Relaxed structures: amorphous Nb50La30Al20 oxide

A learned potential made each cell by melting and quenching, and DFT then relaxed it at 0 K.

A cell of the glass, with its volume free (Al7La10Nb17O68), relaxed in r2SCAN+rVV10:
102
Lattice="11.0691 0 0 0 11.0691 0 0 0 11.0691" pbc="T T T"
O 8.081 6.825 0.274
O 2.446 8.561 0.271
O 6.493 1.465 0.608
O 5.058 10.299 0.641
O 2.946 1.708 0.666
O 11.032 1.993 0.733
O 8.766 3.98 0.688
Al 6.136 6.837 0.679
O 7.884 9.77 0.913
Al 2.817 7.013 0.996
O 10.825 8.634 1.139
O 4.475 6.678 1.506
La 2.897 10.472 1.794
O 4.707 3.429 1.87
Nb 6.326 9.715 1.965
O 10.579 5.597 2.211
O 6.611 7.769 2.181
Nb 5.928 2.126 2.276
O 9.276 0.822 2.422
Al 10.912 1.578 2.411
Nb 9.112 4.236 2.491
O 1.929 7.134 2.491
La 9.113 7.81 2.534
O 5.33 0.397 2.751
O 7.56 2.948 2.852
O 2.274 4.52 3.042
O 4.574 9.026 2.977
O 0.965 0.475 3.104
O 10.595 3.09 3.235
O 8.13 5.595 3.168
Nb 0.856 5.978 3.497
Nb 4.772 7.235 3.646
O 7.261 10.09 3.581
O 5.242 5.279 3.784
Nb 3.816 4.011 3.952
O 3.044 10.718 4.149
Nb 8.793 0.294 4.183
O 4.982 2.471 4.184
O 9.568 9.588 4.239
O 10.891 7.338 4.301
O 3.29 7.047 4.684
Nb 1.589 0.385 5.014
O 7.436 1.193 5.009
O 1.532 2.327 5.04
La 6.981 3.822 5.029
O 5.965 7.788 5
Al 10.915 3.18 5.071
O 0.601 4.917 5.149
La 5.171 10.69 5.077
O 10.258 1.154 5.171
O 9.219 3.97 5.184
O 0.931 9.604 5.527
O 3.514 4.361 5.697
Nb 10.248 8.82 5.928
O 8.639 7.542 6.061
O 3.285 0.716 6.376
Al 6.938 7.252 6.379
O 6.595 5.551 6.733
La 2.279 7.419 6.83
O 6.077 2.859 6.978
O 10.858 2.96 6.965
La 9.906 5.459 6.982
O 11.052 7.521 7.033
O 9.675 10.283 6.976
O 1.043 0.514 7.065
O 3.869 9.248 7.055
O 6.113 11.022 7.134
La 2.43 3.093 7.323
Nb 10.347 1.165 7.489
O 6.449 8.246 7.758
Al 5.914 4.394 7.9
O 1.307 5.348 7.971
Nb 2.797 10.706 7.98
Nb 6.631 1.373 8.063
O 8.54 1.544 8.151
O 4.291 4.306 8.486
O 1.631 9.408 8.573
O 3.733 7.14 8.69
O 8.443 6.384 8.786
Nb 4.879 8.51 8.798
O 2.607 1.238 9.021
O 7.251 3.997 9.025
O 10.885 1.311 9.25
O 4.302 10.318 9.335
O 5.315 1.753 9.394
La 8.173 8.582 9.598
O 7.098 10.929 9.617
O 10.167 4.751 9.699
Nb 0.869 5.341 9.769
O 1.687 3.474 9.869
O 0.382 7.199 9.889
O 10.035 9.879 9.964
Nb 8.129 5.176 10.215
Al 5.55 0.301 10.412
O 5.835 8.037 10.4
Nb 1.48 1.649 10.622
Nb 0.583 8.997 10.63
La 4.12 3.992 10.725
La 8.96 0.794 10.863
O 6.209 5.255 10.945
O 2.332 5.664 11.051
O 1.274 10.83 11.051

A cell of the glass, with its volume free (Al7La10Nb17O68), relaxed in r2SCAN+rVV10:
102
Lattice="11.4025 0 0 0 11.4025 0 0 0 11.4025" pbc="T T T"
La 3.11 8.346 0.007
O 6.241 2.391 0.06
O 4.543 4.752 0.077
O 2.047 4.205 0.18
La 9.049 0.295 0.52
O 0.001 10.519 0.567
Nb 6.385 5.178 0.653
Al 10.93 7.005 0.692
O 7.529 9.539 0.803
O 1.187 7.44 0.989
O 6.176 6.892 1.105
Nb 5.76 10.48 1.149
O 9.941 8.331 1.407
O 4.651 0.624 1.538
Nb 9.495 4.009 1.471
O 8.393 5.518 1.49
Al 3.195 4.404 1.589
O 8.461 2.518 1.663
O 11.333 3.174 1.689
O 3.305 6.225 1.781
O 4.671 9.094 1.766
O 10.974 5.721 1.895
O 7.029 0.377 2.043
O 4.053 2.932 2.002
Nb 5.802 2.193 2.127
O 6.196 4.211 2.221
O 1.884 9.839 2.327
Nb 0.042 9.802 2.357
O 9.841 10.947 2.622
O 1.905 4.552 2.846
Nb 1.55 6.532 2.825
La 5.038 7.214 3.238
Al 0.25 4.022 3.339
O 0.197 8.086 3.412
La 9.439 6.834 3.49
O 9.752 4.162 3.625
O 6.222 2.05 3.938
O 2.747 7.286 3.993
La 8.414 0.566 4.155
O 0.281 2.499 4.245
O 7.223 7.113 4.167
O 0.401 10.787 4.164
O 0.394 5.635 4.351
O 4.752 9.234 4.821
La 2.286 9.433 4.766
O 2.497 0.578 5.24
Nb 0.622 0.996 5.212
Al 9.26 3.751 5.317
O 5.24 5.577 5.297
O 7.439 10.367 5.388
O 8.444 2.26 5.716
O 7.865 4.749 5.693
Nb 6.789 6.29 5.867
O 9.708 6.837 5.914
O 10.483 0.552 6.173
La 6.102 2.865 6.168
Nb 5.847 9.932 6.152
O 5.252 0.392 6.321
Nb 11.296 6.029 6.346
O 10.541 4.222 6.434
O 1.355 7.505 6.382
O 3.655 2.593 6.622
O 6.638 8.111 6.576
Al 3.551 0.711 6.671
O 2.888 10.241 6.949
O 1.046 1.995 6.985
O 2.009 5.012 7.131
O 4.095 7.199 7.529
Nb 2.264 3.274 7.72
O 6.699 6.027 7.884
Nb 2.362 6.96 7.948
O 5.532 9.591 8.118
La 10.262 1.768 8.18
O 11.295 6.263 8.181
O 3.175 0.781 8.46
O 8.547 3.452 8.472
O 5.905 2.363 8.587
Nb 5.902 7.778 8.586
Nb 2.164 10.487 8.683
La 9.018 5.691 8.906
O 2.064 8.586 8.993
O 0.498 11.218 9.003
O 0.716 3.32 9.225
O 3.404 3.462 9.25
O 7.604 7.79 9.626
Nb 7.257 2.734 9.735
O 2.526 6.198 9.714
O 8.306 1.215 9.808
O 4.886 7.579 10.069
O 9.404 9.88 10.265
Al 3.205 4.779 10.358
O 7.351 4.674 10.461
La 4.1 1.363 10.626
O 2.511 10.638 10.59
O 10.852 1.41 10.737
O 9.931 6.967 10.683
O 5.356 10.684 10.812
Al 0.828 0.161 10.855
O 10.101 4.008 11.031
Nb 0.496 3.045 11.115
Nb 8.667 8.513 11.065
O 1.803 1.594 11.311

A cell of the glass, with its volume free (Al6La10Nb16O64), relaxed in r2SCAN+rVV10:
96
Lattice="11.0909 0 0 0 11.0909 0 0 0 11.0909" pbc="T T T"
O 6.788 2.99 0.224
O 6.017 5.753 0.193
Nb 0.874 9.728 0.309
Nb 7.565 1.262 0.415
O 2.514 10.462 0.523
Nb 4.14 6.264 0.633
O 1.545 3.329 0.696
O 6.719 8.679 0.696
O 4.406 4.147 0.75
O 8.97 2.174 1.236
La 4.712 10.188 1.321
O 0.276 6.075 1.419
O 9.214 7.566 1.457
La 0.128 1.698 1.551
O 10.698 10.288 1.561
Al 1.241 4.643 1.803
O 4.003 1.522 1.902
La 7.873 4.486 1.922
O 3.978 7.627 1.907
O 7.073 0.249 1.974
Nb 7.518 8.123 2.27
Nb 4.002 3.223 2.449
O 2.815 5.194 2.376
Al 10.487 7.159 2.571
O 6.911 6.48 2.715
O 0.161 3.762 2.912
O 5.713 3.452 3.15
O 0.441 8.385 3.231
O 0.908 0.509 3.316
O 6.261 9.262 3.35
O 8.824 9.285 3.377
O 3.375 9.784 3.429
Al 10.748 10.168 3.388
O 9.395 0.523 3.535
O 9.794 5.982 3.667
La 2.623 7.208 3.768
O 8.717 3.574 3.915
Nb 7.591 10.76 3.921
O 3.115 2.953 4.236
O 5.645 0.341 4.316
Al 9.165 1.988 4.472
Nb 10.462 4.531 4.621
Nb 4.527 9.938 4.797
O 1.157 5.081 5.01
O 10.638 2.515 5.222
O 4.015 5.439 5.176
O 0.116 10.143 5.218
La 1.603 1.065 5.336
O 7.765 1.298 5.25
O 4.519 8.046 5.257
La 5.593 2.484 5.37
O 7.046 7.218 5.469
O 7.61 9.843 5.654
O 9.881 7.533 5.857
O 1.809 7.731 5.924
Nb 5.391 6.486 6.017
O 3.472 10.769 6.017
Nb 2.667 4.255 6.133
O 6.522 4.675 6.266
Nb 0.247 8.607 6.265
O 9.74 4.562 6.524
Nb 8.174 8.221 6.662
O 3.805 2.934 6.751
O 1.254 3.116 6.978
O 10.334 0.966 7.282
O 5.778 1.093 7.535
Nb 10.461 2.756 7.519
O 9.618 9.471 7.467
Nb 7.852 4.662 7.573
La 8.022 0.306 7.669
O 2.692 5.279 7.662
O 5.103 6.828 7.746
O 8.411 2.827 7.787
O 8.238 6.537 7.784
O 0.807 8.66 8.126
O 7.181 8.973 8.07
La 2.634 7.284 8.851
O 2.917 1.171 8.993
Al 10.453 9.226 8.984
Nb 4.687 1.416 9.05
O 6.81 4.707 9.092
O 10.917 2.895 9.266
O 4.636 3.248 9.43
O 0.365 5.723 9.427
La 2.069 3.604 9.513
La 6.907 7.34 9.766
O 9.544 7.992 9.842
O 0.044 10.52 9.945
O 8.302 0.446 10.067
O 4.44 7.651 10.379
O 5.527 0.571 10.534
Al 5.742 4.122 10.507
O 2.753 5.724 10.586
Nb 10.419 6.483 10.689
O 8.988 5.37 10.938
O 1 7.974 10.851

A cell of the glass, with its volume free (Al7La10Nb17O68), relaxed in r2SCAN+rVV10:
102
Lattice="11.2957 0 0 0 11.2957 0 0 0 11.2957" pbc="T T T"
O 0.553 10.756 0.04
O 8.137 1.393 0.143
Al 11.112 1.057 0.159
Al 9.747 6.485 0.222
O 4.057 9.158 0.166
La 3.219 6.724 0.301
Nb 2.508 10.365 0.414
O 10.587 4.97 0.507
O 1.661 8.591 0.492
O 1.069 2.244 0.631
Al 6.578 0.882 0.711
O 10.464 7.991 0.68
O 5.381 2.13 0.813
O 4.364 4.496 0.77
Nb 0.851 4.217 0.999
O 8.429 6.192 1.335
O 5.388 6.984 1.328
O 10.338 0.869 1.772
O 1.655 5.694 1.787
O 2.958 11.222 1.903
O 6.793 4.357 2.217
Nb 4.999 3.598 2.256
O 7.04 0.585 2.412
O 3.146 7.799 2.577
O 3.631 2.341 2.82
O 0.362 3.572 2.834
Nb 8.872 0.456 2.868
La 0.755 7.578 3.006
Nb 4.93 7.891 2.972
O 5.389 9.653 2.968
La 1.439 1.457 3.08
Nb 8.182 5.787 3.157
O 0.757 9.975 3.32
O 9.322 7.182 3.643
O 8.967 10.036 3.631
O 4.29 4.84 3.656
O 6.669 6.759 3.654
La 4.896 0.436 3.94
O 9.182 4.401 4.159
O 9.076 1.518 4.277
O 5.785 2.735 4.266
Al 11.011 4.126 4.393
O 2.69 0.158 4.558
O 0.255 5.752 4.676
O 4.771 7.674 4.928
O 1.94 8.206 5.046
Nb 1.488 10.05 5.035
Nb 9.116 8.827 5.125
Nb 4.505 3.885 5.28
Al 6.234 6.843 5.478
O 3.097 2.725 5.612
O 0.348 3.012 5.617
O 6.498 5.083 5.635
O 10.793 8.193 5.596
La 7.772 2.972 5.688
O 7.724 7.762 5.787
O 0.089 10.893 5.884
O 6.363 0.683 6.06
Al 11.201 6.563 6.168
O 4.017 5.244 6.547
Al 1.685 2.647 6.713
O 8.922 9.801 6.677
O 2.857 10.063 6.671
La 3.373 7.692 6.924
O 5.656 3.261 7.029
O 9.779 6.139 7.169
O 1.262 6.346 7.242
O 5.711 7.029 7.274
O 1.594 1.118 7.684
O 8.922 3.298 7.829
Nb 5.656 5.069 7.758
Nb 6.289 0.568 7.891
La 10.491 11.16 7.967
O 8.269 0.866 8.142
O 2.219 3.711 8.061
O 4.389 0.787 8.226
La 7.962 8.027 8.245
O 7.387 5.509 8.337
Nb 2.699 10.953 8.301
O 6.45 10.06 8.416
Nb 9.375 4.953 8.624
Nb 1.673 5.341 8.834
O 3.956 9.364 8.837
O 1.24 9.899 8.984
O 11.112 4.628 9.098
O 3.165 6.434 9.116
O 6.426 1.939 9.41
O 9.913 9.278 9.382
O 5.119 4.581 9.486
Nb 8.391 2.12 9.731
O 0.64 7.101 9.809
O 10.264 1.444 9.952
O 8.994 6.484 9.955
O 6.328 7.822 10.099
Nb 5.373 9.397 10.1
La 4.022 2.604 10.184
O 3.014 0.283 10.319
O 8.424 3.921 10.258
Nb 0.105 8.722 10.435
O 2.007 4.56 10.718
O 6.131 10.81 11.052
La 6.659 5.517 11.178

A cell of the glass, with its volume free (Al7La10Nb17O68), relaxed in r2SCAN+rVV10:
102
Lattice="11.3165 0 0 0 11.3165 0 0 0 11.3165" pbc="T T T"
O 7.333 7.646 0.091
O 9.791 7.682 0.081
Al 6.109 10.403 0.078
O 9.645 4.338 0.195
O 4.778 9.207 0.284
O 0.313 2.7 0.443
Nb 0.24 4.568 0.495
O 7.868 10.307 0.539
O 0.144 0.121 0.574
Nb 8.818 6.043 0.64
Al 10.366 1.512 0.677
O 5.823 0.459 1.095
O 3.542 2.107 1.073
Nb 2.82 9.171 1.24
Al 3.457 3.871 1.265
O 10.823 5.996 1.589
O 7.321 3.104 1.708
La 5.602 6.862 1.738
O 1.884 4.487 1.803
O 3.216 7.503 1.93
Al 4.366 0.876 1.979
O 4.893 4.38 2.115
O 3.302 10.814 2.089
O 9.642 1.573 2.247
O 1.251 9.181 2.244
O 8.005 6.043 2.278
La 7.754 11.183 2.904
O 6.277 8.971 2.973
O 9.976 10.223 2.972
Nb 6.178 3.19 3.116
La 1.009 0.087 3.236
La 0.882 7.085 3.253
O 5.026 1.688 3.407
Al 1.576 3.848 3.478
O 11.142 3.773 3.462
O 2.338 2.327 3.731
Nb 9.771 2.523 4.001
O 7.683 1.959 4.092
O 5.084 6.729 4.063
O 10.028 7.627 4.183
O 2.389 5.185 4.26
O 6.51 4.336 4.51
Nb 10.018 9.449 4.652
O 10.678 1.22 4.789
Nb 5.855 8.621 4.804
La 8.45 5.947 4.923
O 0.515 9.826 4.908
O 2.804 11.271 4.911
O 8.408 10.429 5.013
Al 3.1 1.644 5.172
Nb 3.577 6.388 5.256
O 1.994 7.482 5.293
O 9.115 3.661 5.364
O 5.826 10.295 5.541
O 7.327 7.953 5.707
O 4.297 8.189 5.904
O 1.678 2.025 6.318
O 4.395 2.162 6.3
La 7.129 2.872 6.378
La 2.481 9.601 6.424
O 10.363 5.878 6.456
O 3.992 5.493 6.758
O 9.985 9.33 6.76
O 7.487 5.169 6.967
La 7.529 10.141 7.204
O 9.053 0.726 7.681
O 6.397 0.954 7.72
O 1.421 4.633 7.691
Nb 1.223 2.735 7.889
O 3.799 11.003 7.913
Nb 4.6 1.259 8.015
O 10.624 3.43 8.04
Nb 10.871 5.516 8.108
Nb 10.668 8.955 8.415
O 0.9 10.094 8.387
O 0.259 7.33 8.481
O 6.375 7.123 8.701
O 3.707 8.084 8.72
O 2.913 2.573 8.759
O 8.125 3.148 8.764
Nb 7.219 5.435 8.776
O 8.703 8.607 8.848
Nb 9.602 1.944 8.869
O 5.753 4.284 8.936
La 3.362 5.399 9.027
O 9.255 5.711 9.038
O 0.265 1.373 9.062
O 6.431 9.77 9.747
Nb 5.123 8.127 9.801
O 4.96 1.632 9.935
O 10.337 9.981 10.076
O 0.766 5.184 10.175
Nb 0.982 10.916 10.274
O 2.442 0.662 10.441
Al 3.373 2.176 10.562
O 9.15 1.524 10.688
Nb 8.571 8.933 10.727
La 6.872 2.814 10.797
O 3.432 3.968 10.846
O 4.633 6.639 10.802
O 7.374 5.184 10.864
O 1.884 9.336 10.899

A cell of the glass, with its volume free (Al6La10Nb16O64), relaxed in r2SCAN+rVV10:
96
Lattice="11.017 0 0 0 11.017 0 0 0 11.017" pbc="T T T"
Nb 3.589 0.425 0.159
Nb 7.436 6.893 0.313
O 7.336 4.994 0.418
O 0.818 6.111 0.522
O 1.935 10.767 0.47
La 1.245 3.754 0.64
O 8.339 2.137 0.766
O 10.856 1.782 0.876
La 7.22 10.902 0.923
O 3.31 2.097 1.024
Nb 10.424 7.158 1.096
O 4.899 10.575 1.073
O 7.734 8.625 1.282
O 3.522 4.792 1.389
O 5.731 6.752 1.511
O 2.585 8.012 1.497
O 5.793 3.06 1.552
Nb 3.88 6.587 1.76
O 10.238 3.99 2.104
O 8.848 6.493 2.081
Al 4.06 3.255 2.169
La 0.55 10.67 2.264
O 9.142 0.258 2.417
Nb 9.41 2.128 2.407
O 10.246 8.625 2.471
O 2.229 3.376 2.971
La 6.93 4.836 3.155
O 0.317 6.409 3.238
Nb 8.274 8.437 3.259
Al 10.289 5.004 3.529
O 10.986 1.617 3.566
O 8.061 2.635 3.596
O 3.943 6.513 3.616
O 7.305 9.901 3.666
O 4.778 3.665 3.755
O 2.385 0.787 3.866
O 7.049 7.22 3.92
O 1.217 9.348 4.082
O 5.371 0.835 4.37
Nb 1.491 2.482 4.373
O 8.845 5.241 4.468
Nb 0.258 7.906 4.468
O 0.137 3.974 4.672
O 9.427 8.14 4.899
Nb 3.833 0.513 5.241
La 5.196 7.888 5.182
La 7.554 0.871 5.366
Nb 4.188 4.464 5.4
O 5.801 5.457 5.401
O 3.762 9.649 5.42
O 3.12 2.521 5.504
O 9.849 0.012 5.692
O 2.407 5.063 5.771
O 1 7.596 6.151
Al 10.521 3.76 6.31
O 0.569 2.388 6.55
La 8.311 6.034 6.508
O 7.097 9.882 6.532
O 1.836 0.296 6.631
O 8.86 3.389 6.565
Nb 10.943 0.473 7.029
O 4.462 0.745 7.049
O 4.54 3.859 7.102
O 10.91 5.284 7.113
O 3.549 7.014 7.086
O 6.42 7.451 7.221
Nb 1.706 6.003 7.383
La 2.506 9.248 7.472
O 6.806 1.761 7.568
La 2.713 2.497 7.909
Al 7.757 3.194 7.907
O 7.125 4.836 7.996
Nb 7.093 9.005 8.133
O 9.753 1.229 8.272
O 0.295 10.042 8.323
Al 5.572 0.883 8.561
O 2.405 4.799 8.592
La 5.038 5.81 8.628
O 8.868 8.846 8.695
O 1.491 7.369 8.827
O 5.989 10.194 9.021
O 3.875 1.084 9.403
O 0.406 2.724 9.646
O 8.39 3.077 9.574
Al 10.218 9.539 9.625
O 6.587 7.5 9.826
O 3.164 9.321 9.771
O 5.186 3.817 9.902
O 6.302 1.397 10.24
Nb 9.82 1.834 10.16
O 9.477 10.93 10.475
O 3.603 6.703 10.574
O 9.243 6.926 10.633
Nb 2.235 7.966 10.56
Nb 6.582 3.205 10.856
O 0.15 8.664 10.913
